Relaxed structures: F-43m ZrCoBi(100) on I-42d AgGaSe2(101)

4 cells of ZrCoBi(100) on 2 of AgGaSe2(101), with [010] along [010]; the film is strained by +1.2% and −3.0% in the plane and +0.6% along its normal. The learned potential PET-MAD placed the film on the substrate, for up to three pairs of terminations. DFT then relaxed up to 6 Å on each side of the interface, with the rest of the substrate held and the rest of the film rigid, and the same atoms of each slab alone.

The interface (20 Ag, 32 Bi, 32 Co, 20 Ga, 40 Se and 32 Zr atoms), relaxed in r2SCAN+rVV10:
176
Lattice="5.9815 0 0 0 12.4817 0 0 0 64" pbc="T T F"
Se 4.583 3.966 6.882
Se 1.592 10.207 6.882
Se 1.618 1.597 7.702
Se 4.609 7.838 7.702
Ga 5.629 5.726 7.971
Ga 2.638 11.967 7.971
Ga 2.992 3.384 8.556
Ga 0.001 9.625 8.556
Se 1.634 5.357 9.186
Se 4.625 11.598 9.186
Ag 0.161 1.218 9.857
Ag 3.152 7.459 9.857
Se 4.273 2.935 10.576
Se 1.282 9.176 10.576
Ag 0 4.845 11.197
Ag 2.991 11.086 11.197
Se 1.495 0.619 12.052
Se 4.486 6.859 12.052
Ga 2.991 2.449 12.546
Ga 0 8.69 12.546
Se 1.679 4.367 13.203
Se 4.67 10.608 13.203
Ga 0 0.045 13.859
Ga 2.991 6.286 13.859
Se 4.486 1.875 14.354
Se 1.495 8.116 14.354
Ag 0 3.882 15.171
Ag 2.991 10.123 15.171
Se 4.302 5.801 15.828
Se 1.311 12.041 15.828
Ag 2.991 1.478 16.484
Ag 0 7.719 16.484
Se 1.495 3.485 17.302
Se 4.486 9.726 17.302
Ga 2.991 5.315 17.796
Ga 0 11.556 17.796
Se 4.67 0.993 18.453
Se 1.679 7.234 18.453
Ga 0 2.912 19.109
Ga 2.991 9.152 19.109
Se 4.486 4.742 19.604
Se 1.495 10.983 19.604
Ag 2.991 0.508 20.421
Ag 0 6.749 20.421
Se 1.311 2.426 21.078
Se 4.302 8.667 21.078
Ag 2.991 4.345 21.734
Ag 0 10.586 21.734
Se 4.486 0.111 22.552
Se 1.495 6.352 22.552
Ga 0 1.941 23.046
Ga 2.991 8.182 23.046
Se 4.67 3.86 23.703
Se 1.679 10.1 23.703
Ga 0 5.778 24.359
Ga 2.991 12.019 24.359
Se 1.495 1.368 24.854
Se 4.486 7.609 24.854
Ag 2.991 3.374 25.671
Ag 0 9.615 25.671
Se 1.311 5.293 26.328
Se 4.302 11.534 26.328
Ag 2.917 7.268 26.95
Ag 0.052 0.945 27.032
Se 4.526 2.986 27.713
Se 1.432 9.257 27.843
Ga 0.034 4.804 28.312
Ga 3.016 11.035 28.311
Se 4.568 6.67 28.894
Se 1.738 0.463 29.008
Ga 3.072 2.436 29.574
Ga 5.858 8.569 29.581
Se 1.629 4.322 30.103
Se 4.406 10.43 30.238
Se 4.956 1.856 31.008
Ag 0.541 12.001 31.122
Ag 3.331 6.135 31.335
Se 1.094 7.81 31.509
Ag 5.357 4.396 31.748
Ag 2.522 10.029 32.112
Co 5.354 6.846 32.928
Co 5.195 0.785 32.968
Bi 0.862 11.588 34.123
Bi 3.588 2.359 34.226
Zr 3.845 5.396 34.241
Zr 0.873 8.433 34.207
Bi 3.874 8.49 34.202
Zr 0.636 2.21 34.306
Bi 0.897 5.282 34.251
Zr 3.865 11.705 34.302
Co 2.268 0.661 35.806
Co 5.284 3.775 35.828
Co 2.328 6.967 35.811
Co 5.316 10.093 35.759
Zr 3.793 2.238 37.347
Zr 0.803 5.382 37.345
Bi 3.794 5.37 37.349
Bi 0.813 8.502 37.331
Zr 3.808 8.497 37.327
Zr 0.801 11.612 37.321
Bi 0.804 2.249 37.369
Bi 3.793 11.604 37.357
Co 5.292 0.69 38.892
Co 2.301 3.81 38.892
Co 5.292 6.931 38.892
Co 2.301 10.051 38.892
Zr 0.805 2.25 40.444
Bi 3.796 2.25 40.444
Bi 0.805 5.37 40.444
Zr 3.796 5.37 40.444
Zr 0.805 8.491 40.444
Bi 3.796 8.491 40.444
Bi 0.805 11.611 40.444
Zr 3.796 11.611 40.444
Co 2.301 0.69 41.995
Co 5.292 3.81 41.995
Co 2.301 6.931 41.995
Co 5.292 10.051 41.995
Bi 0.805 2.25 43.546
Zr 3.796 2.25 43.546
Zr 0.805 5.37 43.546
Bi 3.796 5.37 43.546
Bi 0.805 8.491 43.546
Zr 3.796 8.491 43.546
Zr 0.805 11.611 43.546
Bi 3.796 11.611 43.546
Co 5.292 0.69 45.097
Co 2.301 3.81 45.097
Co 5.292 6.931 45.097
Co 2.301 10.051 45.097
Zr 0.805 2.25 46.648
Bi 3.796 2.25 46.648
Bi 0.805 5.37 46.648
Zr 3.796 5.37 46.648
Zr 0.805 8.491 46.648
Bi 3.796 8.491 46.648
Bi 0.805 11.611 46.648
Zr 3.796 11.611 46.648
Co 2.301 0.69 48.2
Co 5.292 3.81 48.2
Co 2.301 6.931 48.2
Co 5.292 10.051 48.2
Bi 0.805 2.25 49.751
Zr 3.796 2.25 49.751
Zr 0.805 5.37 49.751
Bi 3.796 5.37 49.751
Bi 0.805 8.491 49.751
Zr 3.796 8.491 49.751
Zr 0.805 11.611 49.751
Bi 3.796 11.611 49.751
Co 5.292 0.69 51.302
Co 2.301 3.81 51.302
Co 5.292 6.931 51.302
Co 2.301 10.051 51.302
Bi 3.797 2.24 52.794
Bi 0.8 5.373 52.795
Bi 3.797 8.48 52.794
Bi 0.8 11.614 52.795
Zr 0.809 2.253 52.908
Zr 3.787 5.365 52.907
Zr 0.809 8.494 52.908
Zr 3.787 11.605 52.907
Co 2.299 0.687 54.389
Co 5.288 3.806 54.357
Co 2.299 6.928 54.389
Co 5.288 10.047 54.357
Zr 3.65 2.414 55.771
Zr 0.941 5.2 55.773
Zr 3.65 8.655 55.771
Zr 0.941 11.441 55.773
Bi 0.645 2.087 56.153
Bi 3.943 5.52 56.15
Bi 0.645 8.328 56.153
Bi 3.943 11.761 56.15
Co 2.29 3.808 57.155
Co 2.29 10.049 57.155

The strained slab of F-43m ZrCoBi(100) alone (32 Bi, 32 Co and 32 Zr atoms), relaxed in r2SCAN+rVV10:
96
Lattice="5.9815 0 0 0 12.4817 0 0 0 38.4" pbc="T T F"
Co 5.274 0.68 7.153
Co 5.274 6.921 7.153
Bi 3.616 2.398 8.158
Bi 0.956 5.205 8.155
Bi 3.616 8.639 8.158
Bi 0.956 11.446 8.155
Zr 0.657 2.077 8.488
Zr 3.913 5.527 8.488
Zr 0.657 8.318 8.489
Zr 3.913 11.768 8.488
Co 2.286 0.682 9.94
Co 5.277 3.801 9.913
Co 2.286 6.922 9.94
Co 5.277 10.042 9.913
Zr 3.795 2.227 11.389
Zr 0.779 5.374 11.388
Zr 3.795 8.468 11.389
Zr 0.779 11.615 11.388
Bi 0.799 2.255 11.496
Bi 3.774 5.347 11.495
Bi 0.799 8.496 11.496
Bi 3.774 11.587 11.495
Co 5.279 0.679 12.994
Co 2.288 3.799 12.994
Co 5.279 6.92 12.994
Co 2.288 10.04 12.994
Zr 0.793 2.239 14.546
Bi 3.784 2.239 14.546
Bi 0.793 5.359 14.546
Zr 3.784 5.359 14.546
Zr 0.793 8.48 14.546
Bi 3.784 8.48 14.546
Bi 0.793 11.6 14.546
Zr 3.784 11.6 14.546
Co 2.288 0.679 16.097
Co 5.279 3.799 16.097
Co 2.288 6.92 16.097
Co 5.279 10.04 16.097
Bi 0.793 2.239 17.648
Zr 3.784 2.239 17.648
Zr 0.793 5.359 17.648
Bi 3.784 5.359 17.648
Bi 0.793 8.48 17.648
Zr 3.784 8.48 17.648
Zr 0.793 11.6 17.648
Bi 3.784 11.6 17.648
Co 5.279 0.679 19.199
Co 2.288 3.799 19.199
Co 5.279 6.92 19.199
Co 2.288 10.04 19.199
Zr 0.793 2.239 20.75
Bi 3.784 2.239 20.75
Bi 0.793 5.359 20.75
Zr 3.784 5.359 20.75
Zr 0.793 8.48 20.75
Bi 3.784 8.48 20.75
Bi 0.793 11.6 20.75
Zr 3.784 11.6 20.75
Co 2.288 0.679 22.302
Co 5.279 3.799 22.302
Co 2.288 6.92 22.302
Co 5.279 10.04 22.302
Bi 0.793 2.239 23.853
Zr 3.784 2.239 23.853
Zr 0.793 5.359 23.853
Bi 3.784 5.359 23.853
Bi 0.793 8.48 23.853
Zr 3.784 8.48 23.853
Zr 0.793 11.6 23.853
Bi 3.784 11.6 23.853
Co 5.279 0.679 25.404
Co 2.288 3.799 25.404
Co 5.279 6.92 25.404
Co 2.288 10.04 25.404
Bi 3.785 2.228 26.896
Bi 0.787 5.362 26.897
Bi 3.785 8.469 26.896
Bi 0.787 11.603 26.897
Zr 0.797 2.242 27.011
Zr 3.774 5.353 27.009
Zr 0.797 8.483 27.011
Zr 3.774 11.594 27.009
Co 2.287 0.676 28.491
Co 5.276 3.795 28.459
Co 2.287 6.917 28.491
Co 5.276 10.035 28.459
Zr 3.638 2.403 29.873
Zr 0.929 5.189 29.876
Zr 3.638 8.644 29.873
Zr 0.929 11.43 29.876
Bi 0.633 2.076 30.255
Bi 3.931 5.509 30.252
Bi 0.633 8.316 30.255
Bi 3.931 11.75 30.252
Co 2.278 3.797 31.257
Co 2.278 10.038 31.257

The interface (20 Ag, 32 Bi, 32 Co, 20 Ga, 40 Se and 32 Zr atoms), relaxed in r2SCAN+rVV10:
176
Lattice="5.9815 0 0 0 12.4817 0 0 0 64" pbc="T T F"
Se 3.884 0.16 6.859
Se 0.893 6.401 6.859
Ag 2.8 4.954 7.405
Ag 5.791 11.195 7.405
Ag 5.674 1.465 8.193
Ag 2.684 7.706 8.193
Se 4.622 3.883 8.685
Se 1.631 10.124 8.685
Ga 0.081 5.856 9.021
Ga 3.072 12.097 9.021
Se 1.711 1.488 9.794
Se 4.702 7.729 9.794
Ga 2.996 3.444 10.435
Ga 0.005 9.684 10.435
Se 1.492 5.259 10.919
Se 4.483 11.5 10.919
Ag 0 1.016 11.741
Ag 2.991 7.256 11.741
Se 4.302 2.934 12.397
Se 1.311 9.175 12.397
Ag 0 4.853 13.053
Ag 2.991 11.094 13.053
Se 1.495 0.619 13.871
Se 4.486 6.859 13.871
Ga 2.991 2.449 14.366
Ga 0 8.69 14.366
Se 1.679 4.367 15.022
Se 4.67 10.608 15.022
Ga 0 0.045 15.678
Ga 2.991 6.286 15.678
Se 4.486 1.875 16.173
Se 1.495 8.116 16.173
Ag 0 3.882 16.991
Ag 2.991 10.123 16.991
Se 4.302 5.801 17.647
Se 1.311 12.041 17.647
Ag 2.991 1.478 18.303
Ag 0 7.719 18.303
Se 1.495 3.485 19.121
Se 4.486 9.726 19.121
Ga 2.991 5.315 19.616
Ga 0 11.556 19.616
Se 4.67 0.993 20.272
Se 1.679 7.234 20.272
Ga 0 2.912 20.928
Ga 2.991 9.152 20.928
Se 4.486 4.742 21.423
Se 1.495 10.983 21.423
Ag 2.991 0.508 22.24
Ag 0 6.749 22.24
Se 1.311 2.426 22.897
Se 4.302 8.667 22.897
Ag 2.991 4.345 23.553
Ag 0 10.586 23.553
Se 4.486 0.111 24.371
Se 1.495 6.352 24.371
Ga 0 1.941 24.865
Ga 2.991 8.182 24.865
Se 4.67 3.86 25.522
Se 1.679 10.1 25.522
Ga 0 5.778 26.178
Ga 2.991 12.019 26.178
Se 1.495 1.368 26.673
Se 4.486 7.609 26.673
Ag 2.913 3.43 27.402
Ag 5.84 9.747 27.444
Se 1.345 5.343 28.158
Se 4.129 11.612 28.231
Ag 5.946 1 28.744
Ag 2.993 7.303 28.831
Se 4.496 3.085 29.505
Se 1.365 9.218 29.568
Ga 2.626 11.155 30.147
Ga 0.155 4.755 30.212
Se 4.703 6.631 30.728
Se 1.477 0.676 30.942
Ga 3.87 1.565 31.247
Ga 0.191 8.646 31.616
Se 4.485 10.868 31.666
Se 1.786 3.97 32.015
Co 5.313 0.468 32.695
Co 5.001 6.833 32.96
Zr 0.812 2.071 34.008
Zr 3.587 5.269 34.022
Bi 3.778 2.07 34.224
Bi 3.528 8.421 34.223
Bi 0.829 11.422 34.215
Zr 3.792 11.421 34.24
Bi 0.531 5.368 34.287
Zr 0.609 8.404 34.336
Co 5.272 3.622 35.685
Co 2.263 0.536 35.761
Co 2.17 6.714 35.786
Co 5.195 9.914 35.822
Bi 0.747 2.071 37.253
Zr 3.741 2.063 37.331
Zr 0.735 5.165 37.346
Bi 3.726 5.17 37.252
Zr 3.701 8.302 37.327
Bi 3.7 11.441 37.337
Zr 0.717 11.455 37.327
Bi 0.713 8.313 37.365
Co 5.211 0.507 38.867
Co 2.22 3.627 38.867
Co 5.211 6.747 38.867
Co 2.22 9.868 38.867
Zr 0.725 2.067 40.418
Bi 3.715 2.067 40.418
Bi 0.725 5.187 40.418
Zr 3.715 5.187 40.418
Zr 0.725 8.308 40.418
Bi 3.715 8.308 40.418
Bi 0.725 11.428 40.418
Zr 3.715 11.428 40.418
Co 2.22 0.507 41.969
Co 5.211 3.627 41.969
Co 2.22 6.747 41.969
Co 5.211 9.868 41.969
Bi 0.725 2.067 43.52
Zr 3.715 2.067 43.52
Zr 0.725 5.187 43.52
Bi 3.715 5.187 43.52
Bi 0.725 8.308 43.52
Zr 3.715 8.308 43.52
Zr 0.725 11.428 43.52
Bi 3.715 11.428 43.52
Co 5.211 0.507 45.071
Co 2.22 3.627 45.071
Co 5.211 6.747 45.071
Co 2.22 9.868 45.071
Zr 0.725 2.067 46.623
Bi 3.715 2.067 46.623
Bi 0.725 5.187 46.623
Zr 3.715 5.187 46.623
Zr 0.725 8.308 46.623
Bi 3.715 8.308 46.623
Bi 0.725 11.428 46.623
Zr 3.715 11.428 46.623
Co 2.22 0.507 48.174
Co 5.211 3.627 48.174
Co 2.22 6.747 48.174
Co 5.211 9.868 48.174
Bi 0.725 2.067 49.725
Zr 3.715 2.067 49.725
Zr 0.725 5.187 49.725
Bi 3.715 5.187 49.725
Bi 0.725 8.308 49.725
Zr 3.715 8.308 49.725
Zr 0.725 11.428 49.725
Bi 3.715 11.428 49.725
Co 5.211 0.507 51.276
Co 2.22 3.627 51.276
Co 5.211 6.747 51.276
Co 2.22 9.868 51.276
Bi 3.716 2.057 52.768
Bi 0.719 5.19 52.769
Bi 3.716 8.297 52.768
Bi 0.719 11.431 52.769
Zr 0.729 2.07 52.883
Zr 3.706 5.181 52.881
Zr 0.729 8.311 52.883
Zr 3.706 11.422 52.881
Co 5.207 3.623 54.331
Co 5.207 9.864 54.331
Co 2.218 0.504 54.363
Co 2.218 6.745 54.363
Zr 3.569 2.231 55.745
Zr 0.86 5.017 55.748
Zr 3.569 8.472 55.745
Zr 0.86 11.258 55.748
Bi 0.565 1.904 56.127
Bi 3.862 5.337 56.124
Bi 0.565 8.144 56.127
Bi 3.862 11.578 56.124
Co 2.21 3.625 57.13
Co 2.21 9.866 57.13
